Relaxed structures: amorphous SiO2/HfO2 with an oxide layer of 75% Cs and 25% La

Each slab has the added oxide between SiO2 below and HfO2 above. Learned potentials melted, quenched and relaxed it. DFT then relaxed only its middle, for up to 12 steps.

A slab (Cs6Hf24La2O102Si24), relaxed in r2SCAN:
158
Lattice="10.5 0 0 0 10.5 0 0 0 30" pbc="T T F"
O 1.223 1.496 5.206
O 0.797 4.043 5.199
O 8.543 4.627 5.175
O 10.306 6.548 5.197
O 5.775 4.204 5.436
O 3.434 2.932 5.49
O 0.224 9.252 5.535
Si 10.056 5 5.679
Si 1.808 2.898 5.815
Si 1.114 0.074 5.987
Si 7.151 4.893 5.999
O 6.842 6.506 6.031
O 2.092 7.518 6.027
O 2.669 10.062 6.041
Si 0.482 7.724 6.079
O 4.549 8.046 6.337
Si 4.738 3.371 6.393
Si 3.081 8.616 6.675
Si 5.918 7.465 6.968
O 5.706 2.26 7.163
O 10.038 4.964 7.311
O 0.391 0.531 7.356
O 7.397 4.171 7.446
O 6.677 8.809 7.45
O 8.363 1.619 7.541
O 1.788 3.089 7.453
O 4.088 4.281 7.589
O 0.072 7.45 7.655
Si 7.131 2.637 7.93
Si 9.507 0.617 8.163
O 2.691 8.867 8.24
Si 2.647 4.184 8.325
O 1.87 5.605 8.315
Si 0.286 5.98 8.335
O 5.611 6.534 8.26
O 8.942 9.605 8.268
Si 7.537 9.067 8.796
O 6.765 2.46 9.46
O 9.948 1.058 9.672
O 9.92 5.844 9.669
Si 5.718 7.14 9.739
O 6.976 10.344 9.735
O 3.289 4.043 9.838
O 7.234 7.798 9.805
Si 3.006 8.492 9.828
O 4.623 8.315 9.918
O 2.097 1.583 10.097
O 0.276 3.418 10.299
Si 6.374 1.197 10.416
O 2.183 7.241 10.527
O 4.762 0.98 10.573
Si 0.55 1.843 10.57
O 5.257 5.992 10.731
Si 9.927 4.695 10.824
O 2.749 9.742 10.815
Si 3.205 0.8 11.003
Si 4.293 4.682 10.966
O 8.404 4.187 11.118
O 5.472 3.675 11.405
O 7.098 1.806 11.773
Si 7.064 3.489 11.878
O 0.441 5.458 11.874
Si 1.878 6.304 11.893
O 3.147 5.211 12.018
O 0.451 1.418 12.139
O 3.006 1.2 12.559
O 7.214 4.208 13.277
O 1.901 7.054 13.277
Si 1.574 1.488 13.403
Cs 10.076 8.768 13.765
Cs 4.054 8.829 13.885
O 1.533 2.908 14.136
O 4.782 4.006 14.358
O 1.382 0.37 14.531
Si 6.361 4.193 14.713
La 2.788 4.874 14.686
O 6.565 5.689 15.356
O 6.961 2.979 15.514
O 3.772 6.608 15.768
Cs 8.459 0.94 15.978
Cs 9.331 5.915 16.241
Cs 4.817 1.608 16.281
La 1.211 1.872 16.717
O 9.844 8.784 16.686
O 2.707 3.649 16.813
Hf 5.302 6.185 16.878
O 10.141 3.241 17.199
O 5.974 7.953 17.437
O 5.585 4.317 17.609
Cs 2.74 8.71 17.672
O 0.647 0.244 18.468
Hf 9.794 9.155 18.543
O 3.94 5.979 18.585
Hf 2.941 4.101 18.743
O 4.988 10.377 18.717
O 8.032 10.364 18.684
O 8.098 2.517 18.82
O 1.067 5.114 18.84
O 8.148 5.016 18.903
Hf 6.511 9.039 19.042
Hf 9.896 3.76 19.11
O 1.552 2.61 19.183
Hf 6.481 3.649 19.222
O 4.363 2.74 19.34
O 0.505 7.827 19.339
O 8.316 7.865 19.251
Hf 0.984 1.011 20.329
Hf 4.724 0.992 20.343
O 6.096 7.526 20.339
Hf 8.15 1.121 20.352
Hf 7.934 6.321 20.391
Hf 1.2 6.396 20.405
Hf 4.367 6.52 20.489
O 9.872 2.357 20.58
O 2.841 7.644 20.634
O 6.416 2.19 20.671
O 2.834 0.262 20.771
O 2.893 4.973 20.819
O 6.282 5.018 20.772
O 9.825 5.337 20.833
O 9.826 10.274 20.805
O 6.425 10.199 20.865
O 1.081 0.964 22.51
O 4.587 0.961 22.505
O 8.092 0.961 22.505
O 1.091 6.216 22.519
O 4.597 6.215 22.511
O 8.091 6.214 22.514
O 1.088 3.69 22.708
O 4.591 3.687 22.696
O 8.091 3.686 22.705
O 1.086 8.936 22.711
O 4.587 8.935 22.704
O 8.091 8.933 22.706
Hf 2.842 4.806 22.995
Hf 6.341 4.804 22.993
Hf 9.838 4.806 23.001
Hf 6.339 10.049 22.988
Hf 2.837 10.053 22.994
Hf 9.837 10.053 22.994
Hf 1.087 2.217 24.095
Hf 4.589 2.218 24.087
Hf 8.088 2.213 24.091
Hf 1.088 7.469 24.104
Hf 4.59 7.466 24.098
Hf 8.089 7.466 24.101
O 2.837 0.925 24.462
O 6.34 0.921 24.457
O 9.835 0.922 24.468
O 2.842 3.366 24.517
O 6.336 3.363 24.517
O 9.836 3.365 24.525
O 2.847 6.174 24.469
O 6.34 6.171 24.47
O 9.838 6.173 24.476
O 2.838 8.617 24.525
O 6.338 8.615 24.521
O 9.836 8.617 24.529

A slab (Cs6Hf24La2O102Si24), relaxed in r2SCAN:
158
Lattice="10.5 0 0 0 10.5 0 0 0 30" pbc="T T F"
O 5.078 5.465 5.128
O 4.267 8.167 5.074
O 4.216 2.88 5.202
O 3.462 0.288 5.317
O 9.48 2.924 5.514
O 1.594 2.156 5.596
O 6.843 3.628 5.566
O 1.657 8.867 5.713
Si 5.261 3.991 5.827
Si 5.203 6.975 5.753
Si 3.259 9.254 5.824
O 10.28 0.239 5.949
Si 3.172 1.799 5.873
O 6.788 7.422 5.856
O 8.656 5.58 6.037
Si 0.085 1.847 6.145
Si 8.335 3.964 6.141
O 9.494 8.159 6.085
Si 0.212 9.227 6.436
Si 8.275 7.118 6.517
O 4.516 6.729 7.193
O 4.916 3.97 7.44
O 3.715 9.208 7.395
O 3.427 1.845 7.484
O 0.013 2.103 7.747
O 8.313 3.641 7.722
O 8.092 7.309 8.137
O 0.502 9.185 8.055
Si 3.869 7.798 8.193
Si 4.4 2.756 8.413
Si 9.313 2.744 8.615
O 2.362 7.375 8.62
O 5.733 1.923 8.808
O 8.359 1.515 9.094
Si 0.998 8.083 9.132
O 10.396 6.941 9.307
O 5.022 8.007 9.285
O 3.579 3.199 9.74
O 9.926 3.697 9.748
Si 8.8 7.165 9.663
Si 6.904 1.322 9.767
O 6.576 10.222 9.909
Cs 5.69 5.307 10.268
Si 5.42 9.17 10.315
O 8.815 8.657 10.453
O 1.355 8.823 10.524
O 8.174 6.1 10.604
O 4.073 10.027 10.575
O 6.961 2.089 11.21
Si 2.949 2.994 11.245
O 1.34 2.853 11.251
Si 10.463 3.747 11.265
O 8.993 0.576 11.634
O 5.765 8.284 11.633
Si 8.928 9.482 11.827
O 3.489 1.638 11.922
O 0.365 5.174 11.889
Si 3.782 0.089 12.062
Si 1.33 8.741 12.128
O 9.328 3.066 12.192
O 3.455 4.228 12.151
Si 8.203 1.854 12.329
O 10.338 9.155 12.624
O 1.684 7.293 12.739
O 2.488 9.782 12.656
O 7.729 9.229 12.924
O 5.104 10.34 12.985
Si 6.112 9.009 13.068
Si 0.746 5.99 13.266
Cs 7.465 5.266 13.582
O 7.775 1.742 13.822
Si 3.334 4.332 13.832
O 1.902 5.175 14.098
O 10.04 6.363 14.189
Cs 0.868 1.293 14.278
O 4.448 5.363 14.353
O 5.744 8.198 14.365
O 3.198 2.928 14.533
La 3.565 7.432 15.013
Cs 9.169 8.691 15.49
O 1.82 8.951 15.512
Cs 5.546 1.686 15.758
Cs 1.705 3.957 16.954
O 3.442 7.635 17.322
Hf 2.183 9.298 17.407
O 3.429 0.278 17.476
O 0.307 9.539 18.363
O 0.167 2.154 19.116
O 5.391 2.162 19.127
O 0.214 5.33 19.057
O 8.094 5.332 19.142
O 5.372 5.572 19.137
La 9.389 7.306 19.062
O 5.327 9.136 19.13
O 8.143 9.357 19.103
O 8.182 2.091 19.178
O 2.904 5.508 19.23
O 2.904 2.293 19.258
Hf 4.196 0.431 19.422
Hf 4.188 7.319 19.415
O 2.839 9.059 19.371
Hf 9.447 0.434 19.478
Hf 9.455 3.803 19.655
Hf 4.255 3.876 19.682
Hf 6.782 9.123 20.647
Hf 1.561 2.116 20.716
Hf 6.808 2.085 20.708
Hf 1.541 5.594 20.694
Hf 6.809 5.63 20.693
O 0.485 7.435 20.671
O 0.407 0.275 20.866
O 5.703 0.376 20.917
O 5.674 7.365 20.861
Hf 1.559 9.103 20.85
O 2.958 0.413 21.137
O 0.419 3.832 21.073
O 5.7 3.854 21.052
O 8.164 7.345 21.082
O 8.248 0.399 21.173
O 8.208 3.814 21.227
O 2.947 3.882 21.237
O 2.979 7.301 21.169
O 1.812 2.108 22.848
O 7.062 2.105 22.848
O 1.812 5.606 22.849
O 7.06 5.607 22.85
O 1.812 9.107 22.847
O 7.062 9.103 22.847
O 4.34 2.107 23.049
O 9.592 2.104 23.048
O 4.34 5.61 23.048
O 9.59 5.602 23.049
O 4.341 9.108 23.046
O 9.591 9.105 23.045
Hf 3.229 0.356 23.333
Hf 8.48 0.355 23.332
Hf 3.229 3.858 23.332
Hf 8.479 3.853 23.334
Hf 3.229 7.359 23.333
Hf 8.48 7.354 23.332
Hf 0.568 2.103 24.435
Hf 5.815 2.106 24.435
Hf 0.566 5.602 24.435
Hf 5.814 5.607 24.436
Hf 0.565 9.103 24.434
Hf 5.817 9.105 24.434
O 1.863 0.355 24.806
O 7.112 0.358 24.804
O 1.863 3.854 24.806
O 7.11 3.855 24.804
O 1.863 7.357 24.806
O 7.114 7.358 24.807
O 4.671 0.356 24.859
O 9.922 0.353 24.859
O 4.669 3.859 24.861
O 9.922 3.852 24.86
O 4.672 7.359 24.86
O 9.923 7.353 24.857

A slab (Cs6Hf24La2O102Si24), relaxed in r2SCAN:
158
Lattice="10.5 0 0 0 10.5 0 0 0 30" pbc="T T F"
O 6.141 0.869 5.104
O 4.824 8.987 5.225
O 6.362 3.542 5.331
O 5.346 5.989 5.282
O 8.602 1.873 5.391
O 3.577 0.885 5.724
Si 7.016 2.098 5.731
Si 4.957 0.007 5.832
O 0.947 1.643 5.865
O 10.083 3.88 5.854
O 9.335 6.486 5.915
Si 5.143 7.518 5.892
O 1.465 5.712 5.958
Si 9.977 2.309 6.2
Si 5.979 4.816 6.26
Si 10.425 5.354 6.41
O 6.708 7.78 6.372
Si 2.174 0.802 6.545
O 1.809 9.721 6.517
Si 7.979 6.825 6.79
O 3.753 7.246 6.755
O 7.331 5.355 6.98
Si 2.366 6.455 7.109
O 6.782 2.084 7.344
O 5.356 10.391 7.43
O 5.014 4.557 7.541
O 9.706 1.882 7.746
O 1.222 7.476 7.654
Si 1.21 9.049 7.864
O 10.347 5.186 8.026
O 2.41 1.189 8.141
O 8.545 7.534 8.11
O 10.334 9.829 8.139
Si 6.513 0.741 8.201
O 2.702 5.34 8.236
O 7.905 10.429 8.219
Si 9.359 0.531 8.58
Si 4.13 4.897 8.857
O 2.246 9.328 9.148
Si 2.444 2.289 9.343
O 1.025 3.063 9.305
O 3.655 3.358 9.413
Si 0.128 4.391 9.405
O 5.986 1.296 9.585
Si 8.482 7.504 9.719
O 9.17 3.964 10.026
O 4.793 5.789 9.982
O 7.674 6.141 10.084
O 9.236 0.639 10.214
O 9.992 7.397 10.329
O 7.909 8.824 10.415
Si 2.768 10.084 10.489
O 2.34 1.196 10.585
O 0.868 5.258 10.581
O 4.379 10.179 10.824
Si 5.573 0.78 11.041
Si 8.173 4.884 10.957
Si 8.396 10.106 11.313
Si 0.038 6.363 11.441
O 7.072 3.921 11.593
Si 4.742 6.09 11.646
O 6.918 0.231 11.737
O 2.103 9.291 11.728
O 3.309 6.884 11.762
O 5.104 2.057 11.911
O 9.247 5.527 12.077
O 4.553 4.556 12.279
O 5.956 6.798 12.317
Cs 10.309 2.219 12.354
Si 5.752 3.469 12.522
O 0.88 7.074 12.601
Si 2.337 7.885 12.561
O 9.241 10.025 12.629
Cs 3.058 1.036 13.946
O 6.184 3.24 14.015
O 2.772 8.288 14.021
Cs 7.55 6.187 14.569
Cs 7.364 0.692 14.931
Cs 0.143 8.764 15.74
Cs 4.43 4.409 16.043
La 3.932 8.334 16.056
O 2.164 2.499 16.446
O 2.681 10.236 16.416
O 9.416 1.965 16.481
La 0.267 3.788 16.452
O 5.785 7.095 16.68
O 2.555 6.75 16.871
O 9.768 5.823 17.17
Hf 2.477 1.037 17.812
O 0.531 0.207 18.186
O 4.49 0.336 18.326
O 7.506 0.355 18.396
Hf 9.328 1.45 18.434
O 4.257 2.83 18.517
O 0.348 2.899 18.502
O 7.788 8.191 18.48
O 4.119 8.269 18.526
O 7.631 2.869 18.58
Hf 5.95 7.1 18.627
O 0.632 7.857 18.714
Hf 9.276 6.793 18.807
Hf 2.54 6.925 18.819
Hf 5.939 1.605 18.997
O 7.342 5.712 19.082
O 4.471 5.783 19.222
O 2.063 5.095 19.453
O 2.405 0.117 19.862
Hf 3.945 4.027 20.03
Hf 0.649 9.499 19.979
O 9.426 0.124 20.125
Hf 7.823 4.097 20.122
O 9.628 5.278 20.087
Hf 7.703 9.52 20.068
Hf 4.165 9.62 20.07
Hf 0.631 3.893 20.181
O 5.919 0.296 20.485
O 5.89 3.156 20.532
O 5.93 8.208 20.469
O 9.362 2.779 20.599
O 2.369 2.876 20.646
O 9.336 8.134 20.579
O 2.465 8.152 20.568
O 0.644 4.086 22.232
O 4.138 4.088 22.23
O 7.646 4.085 22.228
O 0.643 9.335 22.227
O 4.138 9.338 22.226
O 7.646 9.336 22.224
O 0.647 1.559 22.421
O 4.146 1.563 22.42
O 7.647 1.561 22.422
O 0.648 6.808 22.422
O 4.146 6.812 22.421
O 7.648 6.81 22.416
Hf 2.396 2.68 22.714
Hf 5.897 2.678 22.712
Hf 9.398 2.677 22.714
Hf 2.396 7.929 22.713
Hf 5.898 7.927 22.708
Hf 9.398 7.927 22.709
Hf 0.646 0.091 23.811
Hf 4.145 0.094 23.811
Hf 7.647 0.09 23.809
Hf 0.647 5.342 23.815
Hf 4.146 5.345 23.813
Hf 7.648 5.344 23.809
O 2.397 1.244 24.24
O 5.896 1.242 24.239
O 9.397 1.24 24.241
O 2.395 4.053 24.186
O 5.895 4.053 24.18
O 9.397 4.05 24.184
O 2.399 6.495 24.242
O 5.899 6.493 24.236
O 9.395 6.493 24.238
O 2.394 9.302 24.182
O 5.896 9.301 24.176
O 9.396 9.299 24.179

A slab (Cs6Hf24La2O102Si24), relaxed in r2SCAN:
158
Lattice="10.5 0 0 0 10.5 0 0 0 30" pbc="T T F"
O 1.266 4.502 5.104
O 0.423 7.21 5.213
O 9.204 5.132 5.282
O 2.024 1.841 5.43
O 6.231 4.824 5.469
O 7.524 7.031 5.538
O 1.295 9.807 5.498
O 6.347 9.361 5.619
Si 0.225 5.643 5.669
O 9.134 9.117 5.653
O 3.734 3.728 5.814
Si 2.143 3.384 5.934
Si 7.704 5.474 5.876
Si 0.193 8.676 5.938
O 3.873 10.435 6.022
Si 7.675 8.526 6.1
Si 2.305 0.413 6.163
Si 4.957 4.532 6.498
Si 5.14 9.681 6.695
O 4.251 5.845 7.136
O 0.579 5.734 7.263
O 7.866 5.01 7.425
O 4.654 8.32 7.434
O 1.551 3.405 7.475
O 0.396 8.59 7.53
O 2.048 0.667 7.747
O 5.615 3.677 7.715
O 7.579 8.41 7.725
O 5.914 10.472 7.896
O 7.849 2.363 8.164
Si 7.139 3.821 8.244
Si 4.088 7.032 8.224
Si 1.022 4.642 8.387
O 10.313 1.158 8.57
O 2.556 7.418 8.574
Si 7.001 9.549 8.72
Si 1.189 8.236 8.878
Si 1.242 0.618 9.125
Si 8.844 1.468 9.152
O 8.111 0.046 9.332
O 10.205 4.173 9.281
O 2.073 5.053 9.545
O 4.769 6.47 9.582
O 0.131 7.365 9.698
O 1.286 9.608 9.671
O 7.114 4.304 9.763
O 6.201 8.896 9.965
Cs 4.427 2.882 10.107
O 1.965 1.328 10.391
O 9.241 2.144 10.588
O 3.799 9.935 10.636
O 8.478 6.526 10.69
Si 9.95 3.603 10.82
Si 7.609 5.223 11.014
Si 1.774 5.18 11.174
Si 4.736 6.312 11.208
Si 9.94 7.218 11.186
Si 5.161 9.25 11.165
O 0.95 3.76 11.512
Si 2.724 0.342 11.58
O 8.79 4.319 11.729
O 3.338 5.514 11.675
O 6.124 5.572 11.669
O 0.724 6.24 11.759
O 4.755 7.8 11.852
O 9.611 8.3 12.234
O 5.854 10.228 12.24
O 3.783 1.377 12.31
O 1.835 10.111 12.61
O 6.181 2.441 12.707
Si 5.283 1.13 12.961
Cs 9.569 0.324 13.356
Cs 6.861 7.604 14.363
Cs 2.706 7.883 14.448
O 5.252 0.985 14.535
Hf 6.445 2.807 14.862
O 6.73 4.726 15.052
O 7.976 1.849 15.383
Cs 2.649 0.875 15.983
Cs 9.623 5.32 15.982
O 4.825 9.384 16.181
La 6.738 0.005 16.6
O 5.382 2.711 16.638
O 4.5 6.934 16.567
O 8.288 8.672 16.634
La 5.626 5.193 17.104
Hf 4.469 8.492 17.901
O 2.635 9.388 18.252
O 4.742 0.32 18.413
O 9.581 4.17 18.408
O 7.264 6.31 18.375
O 10.249 6.771 18.535
Hf 8.453 8.079 18.506
O 6.445 8.885 18.514
O 7.032 1.27 18.636
O 10.271 9.301 18.575
O 2.745 1.888 18.703
Hf 4.982 2.342 18.673
O 4.033 4.188 18.811
O 3.086 6.942 18.759
O 10.472 1.751 18.864
O 6.557 3.736 19.091
Hf 1.326 8.035 19.114
Hf 8.435 2.759 19.228
Si 1.384 2.416 19.436
O 1.403 3.989 19.856
Hf 10.129 5.322 20.025
Hf 3.212 0.032 20.052
Hf 3.218 5.47 20.078
O 8.309 9.456 20.108
Hf 6.393 10.297 20.075
Hf 10.113 0.017 20.186
Hf 6.939 5.438 20.213
O 4.662 9.219 20.346
O 4.941 1.454 20.618
O 5.05 6.183 20.579
O 1.374 6.52 20.612
O 8.536 6.681 20.604
O 1.442 9.396 20.551
O 1.483 1.407 20.723
O 8.625 1.411 20.706
O 8.523 4.12 20.679
O 3.218 0.167 22.297
O 6.725 0.163 22.302
O 10.215 0.166 22.3
O 3.223 5.421 22.297
O 6.727 5.412 22.3
O 10.223 5.416 22.297
O 3.224 2.691 22.498
O 6.724 2.688 22.505
O 10.222 2.691 22.501
O 3.221 7.943 22.483
O 6.721 7.937 22.49
O 10.219 7.941 22.487
Hf 1.47 1.577 22.786
Hf 4.971 1.577 22.793
Hf 8.472 1.574 22.794
Hf 1.47 6.826 22.775
Hf 4.969 6.824 22.78
Hf 8.471 6.822 22.78
Hf 3.224 4.163 23.883
Hf 6.725 4.159 23.887
Hf 10.225 4.162 23.885
Hf 3.22 9.407 23.876
Hf 6.722 9.405 23.881
Hf 10.22 9.405 23.879
O 1.472 5.452 24.248
O 1.466 0.196 24.251
O 4.966 0.195 24.255
O 8.469 0.193 24.26
O 1.475 3.011 24.314
O 4.973 3.011 24.319
O 8.475 3.009 24.321
O 8.475 5.449 24.255
O 4.971 5.45 24.252
O 1.471 8.256 24.302
O 4.968 8.255 24.306
O 8.47 8.253 24.307

A slab (Cs6Hf24La2O102Si24), relaxed in r2SCAN:
158
Lattice="10.5 0 0 0 10.5 0 0 0 30" pbc="T T F"
O 4.432 2.27 5.071
O 1.666 3.479 5.188
O 6.175 0.134 5.357
O 9.395 3.806 5.415
O 7.003 2.709 5.489
O 8.606 9.774 5.74
Si 5.783 1.675 5.798
Si 3.135 2.977 5.804
O 7.207 5.324 6.031
O 6.801 7.912 6.013
Si 0.353 3.848 6.14
Si 7.929 3.869 6.142
O 0.163 8.031 6.063
Si 7.053 9.508 6.183
O 0.58 0.2 6.297
O 3.737 4.37 6.369
O 2.503 6.864 6.516
Si 10.016 9.482 6.48
O 2.725 1.775 6.81
O 0.433 5.36 6.756
Si 6.63 6.561 6.918
Si 0.928 6.899 6.969
Si 3.577 5.791 7.115
O 5.041 6.431 7.207
Si 1.262 1.297 7.299
O 0.365 2.667 7.286
O 5.627 1.62 7.433
O 8.175 3.65 7.728
O 6.676 9.743 7.756
O 9.646 9.429 8.048
O 7.392 6.573 8.363
Si 6.426 0.661 8.491
O 2.892 5.455 8.547
O 0.65 7.372 8.524
O 1.536 0.612 8.728
O 7.923 1.244 8.753
Si 7.927 2.843 9.12
Si 10.23 8.497 9.225
O 5.612 0.59 9.868
Si 7.783 6.804 9.914
O 6.498 3.007 9.98
Si 3.062 5.833 10.123
O 9.048 7.811 10.057
O 9.128 3.108 10.169
Si 1.726 10.47 10.186
O 0.438 9.458 10.32
O 4.645 5.905 10.466
O 3.067 9.653 10.466
O 8.191 5.431 10.651
O 2.398 7.21 10.668
O 6.634 7.538 10.75
Si 5.496 1.947 10.779
O 3.959 2.45 10.917
O 2.333 4.64 10.891
O 1.61 1.165 11.274
Si 9.021 4.225 11.387
Si 5.406 6.833 11.571
Si 2.922 8.453 11.643
Cs 8.829 0.561 11.828
O 10.464 4.793 11.787
Si 2.771 2.057 11.997
O 4.452 8.048 12.071
O 6.007 1.486 12.261
Si 1.524 4.672 12.306
O 8.339 3.584 12.675
O 1.875 3.136 12.797
O 5.948 6.009 12.808
O 2.005 8.917 12.827
Cs 10.075 7.507 13.054
O 3.583 1.283 13.173
O 1.837 5.749 13.383
Si 5.11 1.61 13.679
O 5.409 3.043 14.248
La 7.009 4.669 14.272
O 5.456 0.408 14.73
Cs 1.685 0.479 15.223
Cs 5.155 7.729 15.174
O 8.078 6.466 15.305
Cs 8.517 1.652 16.079
Cs 1.735 6.258 16.12
Si 5.004 0.432 16.373
O 4.218 1.808 16.601
O 3.908 9.748 16.696
O 7.043 4.377 16.953
O 6.428 10.463 17.05
Hf 8.147 6.078 17.203
O 9.924 5.097 17.399
O 6.626 7.399 17.927
O 3.976 7.203 18.035
O 1.524 10.327 18.175
La 3.655 3.422 18.25
O 8.903 10.444 18.444
O 1.46 2.519 18.474
O 9.039 7.827 18.452
Hf 3.246 9.071 18.506
O 1.496 7.847 18.623
Hf 7.16 9.302 18.595
O 8.813 2.744 18.653
O 5.543 2.105 18.856
Hf 6.901 3.676 18.967
Hf 0.097 4.001 18.95
O 2.001 5.024 18.957
Hf 0.021 9.284 18.994
O 5.203 9.353 19.244
O 5.276 4.933 19.302
O 7.943 5.347 19.33
Hf 5.277 6.919 19.526
Hf 1.717 1.335 20.123
Hf 1.724 6.582 20.137
O 3.244 10.47 20.095
O 7.105 0.141 20.231
Hf 8.789 1.34 20.153
Hf 5.138 0.8 20.291
O 10.447 5.461 20.345
Hf 8.864 6.777 20.259
O 0.029 0.151 20.457
O 3.504 7.607 20.542
O 7.087 7.828 20.522
O 3.464 2.471 20.557
O 0.035 2.689 20.652
O 7.252 2.741 20.721
O 0.05 7.987 20.666
O 1.79 1.443 22.286
O 5.291 1.447 22.286
O 8.797 1.443 22.287
O 1.789 6.693 22.287
O 5.288 6.696 22.285
O 8.797 6.694 22.287
O 1.789 3.971 22.482
O 5.286 3.974 22.479
O 8.787 3.971 22.484
O 1.786 9.221 22.486
O 5.285 9.223 22.483
O 8.783 9.22 22.485
Hf 0.038 2.858 22.77
Hf 3.537 2.86 22.77
Hf 7.036 2.861 22.771
Hf 0.035 8.108 22.773
Hf 3.535 8.111 22.771
Hf 7.034 8.11 22.773
Hf 1.787 0.196 23.872
Hf 5.286 0.196 23.871
Hf 8.787 0.194 23.872
Hf 1.789 5.445 23.871
Hf 5.287 5.446 23.87
Hf 8.79 5.445 23.871
O 0.039 1.488 24.244
O 3.536 1.49 24.242
O 7.038 1.49 24.241
O 0.039 6.739 24.246
O 3.537 6.741 24.244
O 7.038 6.739 24.242
O 0.038 4.299 24.294
O 3.539 4.299 24.296
O 7.035 4.3 24.295
O 0.034 9.548 24.296
O 7.032 9.549 24.299
O 3.537 9.55 24.297

A slab (Cs6Hf24La2O102Si24), relaxed in r2SCAN:
158
Lattice="10.5 0 0 0 10.5 0 0 0 30" pbc="T T F"
O 7.487 4.775 5.096
O 4.785 4.361 5.205
O 6.222 2.207 5.368
O 9.976 4.324 5.529
O 2.153 3.563 5.565
O 9.567 6.902 5.561
Si 6.265 3.812 5.654
O 1.538 8.068 5.781
O 0.274 1.742 5.854
Si 8.825 5.439 5.858
O 9.984 9.557 5.95
O 6.051 10.086 5.928
O 8.296 1.01 6.021
Si 0.625 3.317 6.099
Si 3.409 4.463 6.088
O 2.889 5.972 6.109
O 4.306 8.141 6.185
Si 10.488 8.053 6.299
Si 9.77 0.587 6.442
Si 6.728 1.001 6.351
Si 2.859 7.511 6.549
Si 5.507 8.925 6.931
O 6.395 3.799 7.274
O 8.242 5.737 7.345
O 6.797 7.999 7.369
O 3.838 4.085 7.622
O 0.604 3.731 7.653
O 9.853 0.628 8.049
O 6.477 1.127 7.979
O 0.049 7.833 7.95
O 2.609 7.785 8.133
Si 7.15 6.618 8.162
O 4.895 9.647 8.249
Si 5.287 4.387 8.284
O 5.663 5.964 8.35
Si 1.228 8.205 8.978
Si 5.932 0.064 9.113
Si 0.736 3.572 9.298
O 1.318 9.816 9.279
Si 0.268 0.564 9.36
O 8.067 7.011 9.458
O 1.049 1.973 9.559
O 5.487 3.538 9.614
O 7.336 10.01 9.723
O 9.799 3.964 10.015
O 2.001 4.373 9.986
O 0.412 7.494 10.228
O 4.984 0.234 10.434
Si 9.279 7.297 10.523
O 9.752 0.401 10.598
Si 8.378 10.116 10.961
Si 5.758 3.698 11.193
O 3.047 6.547 11.182
O 7.306 4.31 11.314
Si 8.964 4.463 11.369
Si 2.767 4.957 11.365
O 8.824 8.615 11.36
O 9.236 6.053 11.54
O 5.339 8.136 11.511
O 4.307 4.351 11.648
Si 4.775 9.661 11.67
O 5.829 2.294 11.937
O 3.253 9.117 11.993
O 7.752 0.414 12.201
Cs 2.486 1.477 12.212
Si 3.886 7.528 12.231
O 1.761 4.517 12.543
O 9.633 3.802 12.673
Si 6.462 1.161 12.932
O 5.296 10.498 12.967
Si 0.557 4.048 13.618
O 4.029 6.985 13.673
O 0.835 2.571 14.148
O 6.919 1.769 14.282
Cs 9.52 7.543 14.344
O 0.306 5.093 14.778
La 9.277 1.456 14.889
Cs 6.565 4.593 15.219
O 0.068 10 15.239
Cs 2.842 0.422 15.838
O 8.666 3.019 16.502
O 8.319 0.3 16.621
Cs 3.347 6.501 16.592
O 2.737 3.447 16.665
Cs 6.556 8.554 17.022
La 0.423 3.915 17.052
O 0.411 1.467 17.167
Hf 10.125 9.92 17.169
O 5.839 2.953 17.26
O 9.69 7.966 17.387
Hf 7.473 1.942 17.827
Hf 3.962 2.818 18.062
O 6.089 0.521 18.305
O 1.256 5.871 18.414
O 1.341 9.718 18.498
O 9.098 5.245 18.735
O 2.756 1.445 18.756
O 9.348 0.291 18.968
O 5.917 5.886 19.003
Hf 10.096 6.907 19.024
O 3.612 4.399 19.129
Hf 0.843 1.274 19.153
O 0.156 3.09 19.517
O 7.678 2.988 19.598
O 5.47 8.776 19.662
O 2.815 7.472 19.948
O 8.157 7.877 19.919
O 5.077 2.363 20.02
Hf 5.573 0.267 20.175
Hf 2.348 5.595 20.179
Hf 5.657 4.217 20.332
Hf 9.147 4.138 20.365
Hf 6.253 7.178 20.373
O 0.218 8.219 20.445
Hf 2.113 9.218 20.406
Hf 9.143 9.567 20.542
O 0.372 5.476 20.9
O 3.721 10.436 20.938
O 7.429 0.113 20.999
O 0.539 0.21 20.957
O 7.389 5.318 21.031
O 4.286 5.608 21.084
O 2.211 4.106 22.612
O 5.713 4.103 22.611
O 9.208 4.105 22.61
O 2.215 9.356 22.616
O 5.708 9.354 22.61
O 9.21 9.354 22.613
O 2.211 1.384 22.808
O 5.709 1.383 22.809
O 9.21 1.381 22.807
O 2.211 6.634 22.807
O 5.711 6.632 22.805
O 9.211 6.633 22.807
Hf 0.46 0.271 23.098
Hf 3.959 0.269 23.098
Hf 7.458 0.27 23.095
Hf 0.46 5.521 23.094
Hf 3.961 5.52 23.093
Hf 7.46 5.52 23.093
Hf 2.21 2.857 24.197
Hf 5.71 2.857 24.198
Hf 9.209 2.858 24.195
Hf 2.212 8.105 24.199
Hf 5.711 8.106 24.195
Hf 9.211 8.106 24.198
O 0.459 1.712 24.622
O 3.958 1.71 24.624
O 7.46 1.711 24.619
O 0.457 4.153 24.568
O 3.961 4.152 24.569
O 7.46 4.154 24.571
O 0.461 6.96 24.621
O 3.962 6.959 24.62
O 7.461 6.961 24.619
O 0.459 9.402 24.573
O 3.964 9.401 24.575
O 7.458 9.403 24.57
